Relaxed surfaces of Cu2Te2Ba4MgScO5F (P4/nmm)

Miller indices refer to the conventional cell with roughly a = 4.2 Å, c = 33.3 Å. A slab's termination, or an adsorbate's site, needn't be the most stable one. Unless it was free, the lattice is the bulk crystal's, which may come from another functional.

A (001) slab (8 Ba, 4 Cu, 2 F, 2 Mg, 10 O, 2 Sc and 4 Te atoms), relaxed in r2SCAN+rVV10:
32
Lattice="4.1629 0 0 0 4.1629 0 0 0 46.9243" pbc="T T F"
F 1.041 1.041 7.498
Ba 3.122 3.122 8.009
Mg 1.041 1.041 9.553
O 3.122 1.041 9.67
O 1.041 3.122 9.67
Ba 3.122 3.122 11.469
Te 1.041 1.041 13.265
Cu 3.122 1.041 14.862
Cu 1.041 3.122 14.862
Te 3.122 3.122 16.458
Ba 1.041 1.041 18.251
O 3.122 1.041 19.982
O 1.041 3.122 19.982
Sc 3.122 3.122 20.301
Ba 1.041 1.041 22.032
O 3.122 3.122 22.269
O 1.041 1.041 24.656
Ba 3.122 3.122 24.893
Sc 1.041 1.041 26.623
O 3.122 1.041 26.942
O 1.041 3.122 26.942
Ba 3.122 3.122 28.673
Te 1.041 1.041 30.467
Cu 3.122 1.041 32.062
Cu 1.041 3.122 32.062
Te 3.122 3.122 33.659
Ba 1.041 1.041 35.455
O 3.122 1.041 37.254
O 1.041 3.122 37.254
Mg 3.122 3.122 37.371
Ba 1.041 1.041 38.915
F 3.122 3.122 39.427

A (001) slab (16 Ba, 8 Cu, 4 F, 4 Mg, 20 O, 4 Sc and 8 Te atoms), relaxed in r2SCAN+rVV10 with the first 32 atoms held:
64
Lattice="4.1629 0 0 0 4.1629 0 0 0 80.1874" pbc="T T F"
O 1.041 1.041 24.629
Ba 3.122 3.122 24.866
Sc 1.041 1.041 26.58
O 3.122 1.041 26.882
O 1.041 3.122 26.882
Ba 3.122 3.122 28.567
Te 1.041 1.041 30.25
Cu 3.122 1.041 31.826
Cu 1.041 3.122 31.826
Te 3.122 3.122 33.404
Ba 1.041 1.041 35.088
O 3.122 1.041 36.834
O 1.041 3.122 36.834
Mg 3.122 3.122 36.919
Ba 1.041 1.041 38.469
F 3.122 3.122 39.024
F 1.041 1.041 41.163
Ba 3.122 3.122 41.718
Mg 1.041 1.041 43.268
O 3.122 1.041 43.353
O 1.041 3.122 43.353
Ba 3.122 3.122 45.099
Te 1.041 1.041 46.784
Cu 3.122 1.041 48.361
Cu 1.041 3.122 48.361
Te 3.122 3.122 49.937
Ba 1.041 1.041 51.621
O 3.122 1.041 53.305
O 1.041 3.122 53.305
Sc 3.122 3.122 53.607
Ba 1.041 1.041 55.322
O 3.122 3.122 55.558
F 1.041 1.041 7.463
Ba 3.122 3.122 7.974
Mg 1.041 1.041 9.516
O 3.122 1.041 9.634
O 1.041 3.122 9.634
Ba 3.122 3.122 11.435
Te 1.041 1.041 13.239
Cu 3.122 1.041 14.832
Cu 1.041 3.122 14.832
Te 3.122 3.122 16.425
Ba 1.041 1.041 18.226
O 3.122 1.041 19.958
O 1.041 3.122 19.958
Sc 3.122 3.122 20.276
Ba 1.041 1.041 22.002
O 3.122 3.122 22.241
O 1.041 1.041 57.946
Ba 3.122 3.122 58.185
Sc 1.041 1.041 59.911
O 3.122 1.041 60.23
O 1.041 3.122 60.23
Ba 3.122 3.122 61.961
Te 1.041 1.041 63.763
Cu 3.122 1.041 65.355
Cu 1.041 3.122 65.355
Te 3.122 3.122 66.948
Ba 1.041 1.041 68.753
O 3.122 1.041 70.553
O 1.041 3.122 70.553
Mg 3.122 3.122 70.671
Ba 1.041 1.041 72.213
F 3.122 3.122 72.724
